Relaxed structures: Pm-3m FeNi3(110) on P-3m1 HfTe2(0001)

4 cells of FeNi3(110) on 5 of HfTe2(0001), with [001] along [1-100]; the film is strained by +0.0% and −2.0% in the plane and +1.1% along its normal. The learned potential PET-MAD placed the film on the substrate, for up to three pairs of terminations. DFT then relaxed up to 6 Å on each side of the interface, with the rest of the substrate held and the rest of the film rigid, and the same atoms of each slab alone.

The interface (20 Fe, 10 Hf, 60 Ni and 20 Te atoms), relaxed in r2SCAN+rVV10:
110
Lattice="0 6.8659 0 -9.9101 -3.433 0 0 0 38.4" pbc="T T F"
Te -7.931 -2.292 7.548
Te -5.949 1.142 7.548
Te -1.985 1.141 7.548
Te -3.967 4.574 7.548
Te -0.003 4.574 7.548
Hf -7.932 -0.009 9.303
Hf -3.968 -0.009 9.303
Hf -5.95 3.424 9.303
Hf -1.986 3.424 9.303
Hf -0.004 6.857 9.303
Te -5.95 -1.145 11.05
Te -7.932 2.288 11.05
Te -3.968 2.288 11.05
Te -0.004 2.288 11.05
Te -1.986 5.721 11.05
Te -5.885 1.186 14.198
Te -1.958 1.213 14.227
Te -0.024 4.612 14.198
Te -3.965 4.653 14.222
Te -7.905 -2.292 14.258
Hf -7.905 0.057 15.851
Hf -2.027 3.508 15.947
Hf -0.031 6.846 15.942
Hf -3.899 0.072 15.956
Hf -5.874 3.417 15.956
Te -9.872 -1.085 17.614
Te -5.958 -1.081 17.645
Te -7.908 2.32 17.736
Te -3.899 2.343 17.845
Te -1.992 5.775 17.839
Ni -7.853 0.518 19.605
Ni -2.936 0.528 19.622
Fe -0.393 0.505 19.612
Fe -5.415 3.941 19.619
Ni -2.873 3.958 19.61
Fe -5.379 0.497 19.708
Ni -7.857 3.937 19.726
Fe -0.422 3.924 19.708
Ni -9.095 -1.205 20.871
Ni -6.62 -1.202 20.877
Ni -4.151 -1.222 20.859
Ni -9.105 2.221 20.873
Ni -6.608 2.222 20.877
Ni -4.137 2.248 20.869
Ni -1.653 2.213 20.857
Ni -1.666 5.679 20.863
Fe -7.858 0.513 22.093
Ni -5.374 0.517 22.117
Fe -2.908 0.515 22.098
Ni -0.422 0.51 22.098
Fe -7.857 3.943 22.133
Ni -5.383 3.945 22.102
Fe -2.896 3.949 22.095
Ni -0.43 3.95 22.115
Ni -9.101 -1.197 23.374
Ni -6.614 -1.196 23.376
Ni -4.142 -1.204 23.37
Ni -9.099 2.227 23.379
Ni -6.616 2.228 23.38
Ni -4.143 2.236 23.372
Ni -1.662 2.229 23.368
Ni -1.661 5.669 23.371
Ni -7.858 0.517 24.615
Fe -5.377 0.516 24.622
Ni -2.902 0.516 24.613
Fe -0.425 0.518 24.613
Ni -7.857 3.949 24.62
Ni -2.902 3.95 24.613
Fe -0.427 3.948 24.621
Fe -5.38 3.951 24.614
Ni -9.097 -1.2 25.866
Ni -6.619 -1.2 25.866
Ni -4.141 -1.2 25.866
Ni -9.097 2.233 25.866
Ni -6.619 2.233 25.866
Ni -4.141 2.233 25.866
Ni -1.664 2.233 25.866
Ni -1.664 5.666 25.866
Fe -7.858 0.517 27.12
Ni -5.38 0.517 27.12
Fe -2.903 0.517 27.12
Ni -0.425 0.517 27.12
Fe -7.858 3.95 27.12
Ni -5.38 3.95 27.12
Fe -2.903 3.95 27.12
Ni -0.425 3.95 27.12
Ni -9.097 -1.2 28.373
Ni -6.619 -1.2 28.373
Ni -4.141 -1.2 28.373
Ni -9.097 2.233 28.373
Ni -6.619 2.233 28.373
Ni -4.141 2.233 28.373
Ni -1.664 2.233 28.373
Ni -1.664 5.666 28.373
Ni -7.858 0.517 29.626
Fe -5.38 0.517 29.626
Ni -2.903 0.517 29.626
Fe -0.425 0.517 29.626
Ni -7.858 3.95 29.626
Fe -5.38 3.95 29.626
Ni -2.903 3.95 29.626
Fe -0.425 3.95 29.626
Ni -9.097 -1.2 30.879
Ni -6.619 -1.2 30.879
Ni -4.141 -1.2 30.879
Ni -9.097 2.233 30.879
Ni -6.619 2.233 30.879
Ni -4.141 2.233 30.879
Ni -1.664 2.233 30.879
Ni -1.664 5.666 30.879

The strained slab of Pm-3m FeNi3(110) alone (20 Fe and 60 Ni atoms), relaxed in r2SCAN+rVV10:
80
Lattice="0 6.8659 0 -9.9101 -3.433 0 0 0 25.6" pbc="T T F"
Fe -5.38 0.525 7.248
Fe -0.425 0.525 7.248
Fe -5.38 3.958 7.248
Fe -0.425 3.958 7.248
Ni -7.858 0.525 7.271
Ni -2.903 0.525 7.271
Ni -7.858 3.958 7.271
Ni -2.903 3.958 7.271
Ni -9.102 -1.192 8.37
Ni -6.614 -1.191 8.37
Ni -4.147 -1.192 8.37
Ni -9.102 2.241 8.37
Ni -6.614 2.242 8.37
Ni -4.147 2.241 8.37
Ni -1.659 2.242 8.37
Ni -1.659 5.675 8.37
Fe -7.858 0.525 9.677
Ni -5.38 0.525 9.659
Fe -2.903 0.525 9.677
Ni -0.425 0.525 9.659
Fe -7.858 3.958 9.677
Ni -5.38 3.958 9.659
Fe -2.903 3.958 9.677
Ni -0.425 3.958 9.659
Ni -9.098 -1.192 10.923
Ni -6.618 -1.191 10.924
Ni -4.143 -1.192 10.923
Ni -9.098 2.241 10.923
Ni -6.618 2.242 10.924
Ni -4.143 2.241 10.923
Ni -1.663 2.242 10.924
Ni -1.663 5.675 10.924
Ni -7.857 0.525 12.176
Fe -5.38 0.525 12.176
Ni -2.902 0.525 12.176
Fe -0.425 0.525 12.176
Ni -7.857 3.958 12.176
Fe -5.38 3.958 12.176
Ni -2.902 3.958 12.176
Fe -0.425 3.958 12.176
Ni -9.096 -1.192 13.427
Ni -6.618 -1.192 13.427
Ni -4.141 -1.192 13.427
Ni -9.096 2.241 13.427
Ni -6.618 2.241 13.427
Ni -4.141 2.241 13.427
Ni -1.663 2.241 13.427
Ni -1.663 5.674 13.427
Fe -7.857 0.525 14.68
Ni -5.38 0.525 14.68
Fe -2.902 0.525 14.68
Ni -0.424 0.525 14.68
Fe -7.857 3.958 14.68
Ni -5.38 3.958 14.68
Fe -2.902 3.958 14.68
Ni -0.424 3.958 14.68
Ni -9.096 -1.192 15.933
Ni -6.618 -1.192 15.933
Ni -4.141 -1.192 15.933
Ni -9.096 2.241 15.933
Ni -6.618 2.241 15.933
Ni -4.141 2.241 15.933
Ni -1.663 2.241 15.933
Ni -1.663 5.674 15.933
Ni -7.857 0.525 17.186
Fe -5.38 0.525 17.186
Ni -2.902 0.525 17.186
Fe -0.424 0.525 17.186
Ni -7.857 3.958 17.186
Fe -5.38 3.958 17.186
Ni -2.902 3.958 17.186
Fe -0.424 3.958 17.186
Ni -9.096 -1.192 18.439
Ni -6.618 -1.192 18.439
Ni -4.141 -1.192 18.439
Ni -9.096 2.241 18.439
Ni -6.618 2.241 18.439
Ni -4.141 2.241 18.439
Ni -1.663 2.241 18.439
Ni -1.663 5.674 18.439

The interface (20 Fe, 10 Hf, 60 Ni and 20 Te atoms), relaxed in r2SCAN+rVV10:
110
Lattice="0 6.8659 0 -9.9101 -3.433 0 0 0 38.4" pbc="T T F"
Te -7.931 -2.292 7.548
Te -5.949 1.142 7.548
Te -1.985 1.141 7.548
Te -3.967 4.574 7.548
Te -0.003 4.574 7.548
Hf -7.932 -0.009 9.303
Hf -3.968 -0.009 9.303
Hf -5.95 3.424 9.303
Hf -1.986 3.424 9.303
Hf -0.004 6.857 9.303
Te -5.95 -1.145 11.05
Te -7.932 2.288 11.05
Te -3.968 2.288 11.05
Te -0.004 2.288 11.05
Te -1.986 5.721 11.05
Te -7.976 -2.195 14.333
Te -5.998 1.181 14.324
Te -1.969 1.196 14.31
Te -3.988 4.597 14.299
Te -0.001 4.664 14.323
Hf -3.963 0.012 15.982
Hf -6.019 3.471 16.011
Hf -1.966 3.487 16.009
Hf -7.978 0.088 16.091
Hf -0.001 0.066 16.084
Te -3.979 2.342 17.729
Te -5.94 -1.085 17.804
Te -2.023 5.781 17.822
Te -7.915 2.372 17.929
Te -0.059 2.366 17.935
Ni -3.931 0.547 19.542
Ni -8.926 -2.856 19.606
Ni -8.863 0.543 19.588
Ni -6.455 0.556 19.642
Ni -1.462 0.575 19.639
Ni -6.433 3.974 19.56
Ni -1.503 3.952 19.552
Ni -3.942 3.961 19.659
Fe -5.201 -1.161 20.806
Ni -7.67 2.285 20.841
Fe -5.176 2.256 20.808
Fe -0.231 2.295 20.844
Ni -2.708 5.704 20.828
Fe -0.24 5.68 20.794
Ni -7.664 -1.18 20.871
Ni -2.717 2.258 20.867
Ni -8.913 -2.881 22.076
Ni -3.956 0.542 22.06
Ni -8.902 0.563 22.075
Ni -6.431 0.562 22.085
Ni -1.471 0.554 22.084
Ni -6.42 3.98 22.065
Ni -3.951 3.997 22.09
Ni -1.477 3.992 22.066
Fe -7.668 -1.165 23.316
Ni -5.197 -1.159 23.324
Fe -7.666 2.279 23.319
Ni -5.182 2.272 23.324
Fe -2.713 2.27 23.318
Ni -0.233 2.277 23.326
Fe -2.713 5.708 23.315
Ni -0.237 5.705 23.322
Ni -8.906 -2.876 24.573
Ni -8.905 0.559 24.572
Ni -6.429 0.558 24.573
Ni -3.951 0.556 24.569
Ni -1.473 0.556 24.574
Ni -6.428 3.99 24.571
Ni -3.95 3.991 24.574
Ni -1.474 3.992 24.57
Ni -7.667 -1.159 25.82
Fe -5.189 -1.159 25.82
Ni -7.667 2.274 25.82
Fe -5.189 2.274 25.82
Ni -2.712 2.274 25.82
Fe -0.234 2.274 25.82
Ni -2.712 5.707 25.82
Fe -0.234 5.707 25.82
Ni -8.906 -2.875 27.073
Ni -8.906 0.558 27.073
Ni -6.428 0.558 27.073
Ni -3.951 0.558 27.073
Ni -1.473 0.558 27.073
Ni -6.428 3.991 27.073
Ni -3.951 3.991 27.073
Ni -1.473 3.991 27.073
Fe -7.667 -1.159 28.326
Ni -5.189 -1.159 28.326
Fe -7.667 2.274 28.326
Ni -5.189 2.274 28.326
Fe -2.712 2.274 28.326
Ni -0.234 2.274 28.326
Fe -2.712 5.707 28.326
Ni -0.234 5.707 28.326
Ni -8.906 -2.875 29.579
Ni -8.906 0.558 29.579
Ni -6.428 0.558 29.579
Ni -3.951 0.558 29.579
Ni -1.473 0.558 29.579
Ni -6.428 3.991 29.579
Ni -3.951 3.991 29.579
Ni -1.473 3.991 29.579
Ni -7.667 -1.159 30.833
Fe -5.189 -1.159 30.833
Ni -7.667 2.274 30.833
Fe -5.189 2.274 30.833
Ni -2.712 2.274 30.833
Fe -0.234 2.274 30.833
Ni -2.712 5.707 30.833
Fe -0.234 5.707 30.833

The strained slab of Pm-3m FeNi3(110) alone (20 Fe and 60 Ni atoms), relaxed in r2SCAN+rVV10:
80
Lattice="0 6.8659 0 -9.9101 -3.433 0 0 0 25.6" pbc="T T F"
Ni -8.912 -2.869 7.254
Ni -8.912 0.563 7.254
Ni -6.422 0.563 7.254
Ni -3.957 0.563 7.254
Ni -1.467 0.563 7.254
Ni -6.422 3.996 7.254
Ni -3.957 3.997 7.254
Ni -1.467 3.996 7.254
Ni -7.667 -1.153 8.415
Fe -5.19 -1.153 8.374
Ni -7.667 2.28 8.415
Fe -5.19 2.28 8.374
Ni -2.712 2.28 8.415
Fe -0.235 2.28 8.374
Ni -2.712 5.713 8.415
Fe -0.235 5.713 8.374
Ni -8.909 -2.87 9.679
Ni -8.909 0.563 9.679
Ni -6.426 0.564 9.679
Ni -3.954 0.563 9.679
Ni -1.471 0.564 9.679
Ni -6.426 3.997 9.679
Ni -3.954 3.996 9.679
Ni -1.471 3.997 9.679
Fe -7.667 -1.153 10.916
Ni -5.19 -1.153 10.927
Fe -7.667 2.28 10.916
Ni -5.19 2.28 10.927
Fe -2.712 2.28 10.916
Ni -0.235 2.28 10.927
Fe -2.712 5.713 10.916
Ni -0.235 5.713 10.927
Ni -8.903 -2.87 12.174
Ni -8.903 0.563 12.174
Ni -6.431 0.564 12.174
Ni -3.948 0.563 12.174
Ni -1.476 0.564 12.174
Ni -6.431 3.997 12.174
Ni -3.948 3.996 12.174
Ni -1.476 3.997 12.174
Ni -7.667 -1.153 13.427
Fe -5.19 -1.153 13.427
Ni -7.667 2.28 13.427
Fe -5.19 2.28 13.427
Ni -2.712 2.28 13.427
Fe -0.235 2.28 13.427
Ni -2.712 5.713 13.427
Fe -0.235 5.713 13.427
Ni -8.906 -2.87 14.68
Ni -8.906 0.563 14.68
Ni -6.428 0.564 14.68
Ni -3.951 0.564 14.68
Ni -1.473 0.563 14.68
Ni -6.428 3.996 14.68
Ni -3.951 3.996 14.68
Ni -1.473 3.997 14.68
Fe -7.667 -1.153 15.933
Ni -5.19 -1.153 15.933
Fe -7.667 2.28 15.933
Ni -5.19 2.28 15.933
Fe -2.712 2.28 15.933
Ni -0.235 2.28 15.933
Fe -2.712 5.713 15.933
Ni -0.235 5.713 15.933
Ni -8.906 -2.87 17.186
Ni -8.906 0.563 17.186
Ni -6.428 0.564 17.186
Ni -3.951 0.564 17.186
Ni -1.473 0.563 17.186
Ni -6.428 3.996 17.186
Ni -3.951 3.996 17.186
Ni -1.473 3.997 17.186
Ni -7.667 -1.153 18.439
Fe -5.19 -1.153 18.439
Ni -7.667 2.28 18.439
Fe -5.19 2.28 18.439
Ni -2.712 2.28 18.439
Fe -0.235 2.28 18.439
Ni -2.712 5.713 18.439
Fe -0.235 5.713 18.439
